Relaxed structures: Fd-3m ZnGa2O4(110) on F-43m ZnTe(110)

1 cell of ZnGa2O4(110) on 2 of ZnTe(110), with [1-10] along [001]; the film is strained by +3.4% and +3.4% in the plane and −2.2% along its normal. The learned potential PET-MAD placed the film on the substrate, for up to three pairs of terminations. DFT then relaxed up to 6 Å on each side of the interface, with the rest of the substrate held and the rest of the film rigid, and the same atoms of each slab alone.

The interface (28 Ga, 56 O, 18 Te and 32 Zn atoms), relaxed in r2SCAN+rVV10:
134
Lattice="0 6.0853 0 -8.606 0 0 0 0 53.76" pbc="T T F"
Te -6.458 4.4 7.324
Te -2.155 4.4 7.324
Zn -4.308 5.62 8.052
Zn -0.005 5.62 8.052
Zn -6.456 3.059 9.585
Zn -2.153 3.059 9.585
Te -4.306 1.528 9.689
Te -0.003 1.528 9.689
Te -6.454 4.547 11.793
Te -2.151 4.547 11.793
Zn -4.302 6.075 11.836
Zn 0.001 6.075 11.836
Te -4.303 1.521 13.959
Te 0 1.521 13.959
Zn -6.455 3.043 13.959
Zn -2.151 3.043 13.959
Zn -4.303 0 16.11
Zn 0 0 16.11
Te -6.455 4.564 16.11
Te -2.151 4.564 16.11
Te -4.303 1.521 18.262
Te 0 1.521 18.262
Zn -6.455 3.043 18.262
Zn -2.151 3.043 18.262
Te -6.452 4.559 20.432
Te -2.146 4.569 20.399
Zn -8.603 6.082 20.411
Zn -4.299 6.082 20.403
Te -4.266 1.505 22.549
Zn -6.415 2.995 22.549
Te -8.605 1.529 22.563
Zn -2.148 3.102 22.577
Zn -4.209 5.98 24.626
Zn -0.227 5.985 24.578
Te -6.46 4.437 24.838
Te -2.186 4.361 24.837
O -4.748 0.994 26.165
O -8.524 0.889 26.359
Ga -6.546 0.873 26.434
Zn -3.388 1.003 27.599
O -6.86 2.327 27.699
O -2.137 2.521 27.735
Zn -5.81 3.985 27.665
Ga -0.282 2.363 27.784
O -2.153 5.544 27.792
O -6.832 5.662 27.825
Ga -0.287 5.657 27.849
O -0.235 4.005 28.826
Ga -2.461 4.014 28.885
O -0.066 0.992 29.123
O -4.443 4.016 29.103
Ga -6.641 0.987 29.184
O -4.646 0.992 29.215
O -6.534 2.392 30.541
Ga -4.497 2.51 30.516
O -2.517 2.679 30.504
Zn -7.708 4.032 30.516
O -2.522 5.383 30.516
Ga -4.498 5.551 30.512
Zn -1.446 0.987 30.574
O -6.531 5.673 30.565
O -4.636 0.99 31.823
O -4.416 4.032 31.822
Ga -6.677 0.99 31.943
Ga -2.375 4.033 31.945
O -0.113 0.989 32.066
O -0.332 4.033 32.065
Zn -3.408 0.988 33.383
O -6.801 2.37 33.383
Ga -0.223 2.511 33.383
O -2.251 2.652 33.383
Zn -5.643 4.035 33.383
O -2.247 5.409 33.382
Ga -0.223 5.552 33.383
O -6.805 5.699 33.382
O -0.113 0.99 34.7
O -0.333 4.033 34.701
Ga -6.678 0.99 34.822
Ga -2.374 4.033 34.821
O -4.635 0.99 34.942
O -4.416 4.031 34.944
Zn -1.34 0.992 36.26
O -6.55 2.366 36.259
Ga -4.526 2.509 36.261
O -2.502 2.656 36.26
Zn -7.711 4.031 36.26
O -2.498 5.412 36.26
Ga -4.526 5.554 36.26
O -6.554 5.695 36.26
O -4.636 0.99 37.579
O -4.416 4.032 37.577
Ga -6.677 0.99 37.699
Ga -2.375 4.033 37.7
O -0.113 0.989 37.821
O -0.332 4.033 37.82
Zn -3.408 0.988 39.138
O -6.801 2.37 39.138
Ga -0.223 2.511 39.138
O -2.251 2.652 39.138
Zn -5.643 4.035 39.138
O -2.247 5.409 39.137
Ga -0.223 5.552 39.138
O -6.805 5.699 39.137
O -0.113 0.99 40.455
O -0.333 4.033 40.456
Ga -6.678 0.99 40.578
Ga -2.374 4.033 40.576
O -4.635 0.99 40.698
O -4.416 4.031 40.699
Zn -1.447 0.989 41.941
O -6.54 2.401 41.979
Ga -4.475 2.496 42.004
O -2.506 2.676 42.017
Zn -7.751 4.031 42.014
O -2.507 5.388 42.018
Ga -4.475 5.568 42.004
O -6.542 5.662 41.978
Ga -6.659 0.988 43.341
O -4.674 0.99 43.321
O -0.072 0.988 43.395
O -4.406 4.034 43.357
Ga -2.444 4.031 43.681
O -0.299 4.034 43.721
Zn -5.904 4.03 44.502
Ga -0.332 2.356 44.74
Ga -0.334 5.708 44.742
O -6.888 2.429 44.772
O -2.186 2.527 44.842
O -2.189 5.537 44.842
O -6.886 5.632 44.773
Zn -3.477 0.989 45.119
O -8.509 0.988 46.116
Ga -6.601 0.988 46.066
O -4.891 0.994 46.439

The strained slab of Fd-3m ZnGa2O4(110) alone (28 Ga, 56 O and 14 Zn atoms), relaxed in r2SCAN+rVV10:
98
Lattice="0 6.0853 0 -8.606 0 0 0 0 33.6" pbc="T T F"
O -4.886 0.986 6.618
O -8.505 0.984 6.94
Ga -6.595 0.985 6.996
Zn -3.483 0.985 7.946
O -2.186 2.52 8.23
O -2.186 5.534 8.23
Ga -0.331 2.349 8.317
O -6.877 2.418 8.291
O -6.876 5.637 8.292
Ga -0.332 5.705 8.317
Zn -5.912 4.027 8.572
O -0.29 4.027 9.338
Ga -2.438 4.027 9.383
Ga -6.655 0.985 9.72
O -4.666 0.985 9.742
O -0.07 0.984 9.665
O -4.404 4.027 9.707
O -2.504 2.671 11.045
Zn -7.749 4.027 11.046
O -2.504 5.383 11.045
Zn -1.441 0.984 11.115
O -6.537 2.395 11.082
Ga -4.472 2.493 11.059
Ga -4.473 5.561 11.059
O -6.537 5.66 11.082
O -4.632 0.985 12.363
O -4.412 4.027 12.362
Ga -6.673 0.985 12.483
Ga -2.371 4.027 12.485
O -0.109 0.983 12.606
O -0.329 4.027 12.605
Zn -3.404 0.983 13.923
O -6.797 2.364 13.923
Ga -0.22 2.506 13.922
O -2.247 2.647 13.922
Zn -5.64 4.029 13.923
O -2.243 5.404 13.922
Ga -0.219 5.547 13.923
O -6.801 5.694 13.922
O -0.109 0.984 15.239
O -0.329 4.027 15.241
Ga -6.674 0.985 15.362
Ga -2.37 4.028 15.361
O -4.631 0.985 15.482
O -4.412 4.026 15.484
Zn -1.337 0.987 16.8
O -6.546 2.361 16.799
Ga -4.522 2.504 16.801
O -2.498 2.651 16.799
Zn -7.707 4.025 16.8
O -2.494 5.407 16.8
Ga -4.522 5.548 16.8
O -6.55 5.689 16.8
O -4.632 0.985 18.119
O -4.412 4.027 18.117
Ga -6.673 0.985 18.238
Ga -2.371 4.027 18.24
O -0.109 0.983 18.361
O -0.329 4.027 18.36
Zn -3.404 0.983 19.678
O -6.797 2.364 19.678
Ga -0.22 2.506 19.678
O -2.247 2.647 19.678
Zn -5.64 4.029 19.678
O -2.243 5.404 19.677
Ga -0.219 5.547 19.678
O -6.801 5.694 19.677
O -0.109 0.984 20.995
O -0.329 4.027 20.996
Ga -6.674 0.985 21.117
Ga -2.37 4.028 21.116
O -4.631 0.985 21.238
O -4.412 4.026 21.239
Zn -1.443 0.984 22.481
O -6.536 2.396 22.519
Ga -4.471 2.491 22.544
Ga -4.471 5.563 22.544
O -6.538 5.657 22.517
O -2.503 2.671 22.557
Zn -7.747 4.025 22.554
O -2.503 5.383 22.558
Ga -6.655 0.983 23.881
O -4.67 0.985 23.861
O -0.068 0.983 23.935
O -4.402 4.029 23.897
Ga -2.44 4.026 24.221
O -0.295 4.028 24.26
Zn -5.9 4.025 25.042
O -6.884 2.424 25.312
Ga -0.329 2.351 25.28
O -6.882 5.627 25.313
Ga -0.33 5.702 25.282
O -2.182 2.522 25.382
O -2.186 5.531 25.382
Zn -3.473 0.984 25.659
Ga -6.597 0.983 26.605
O -8.505 0.983 26.656
O -4.887 0.988 26.979
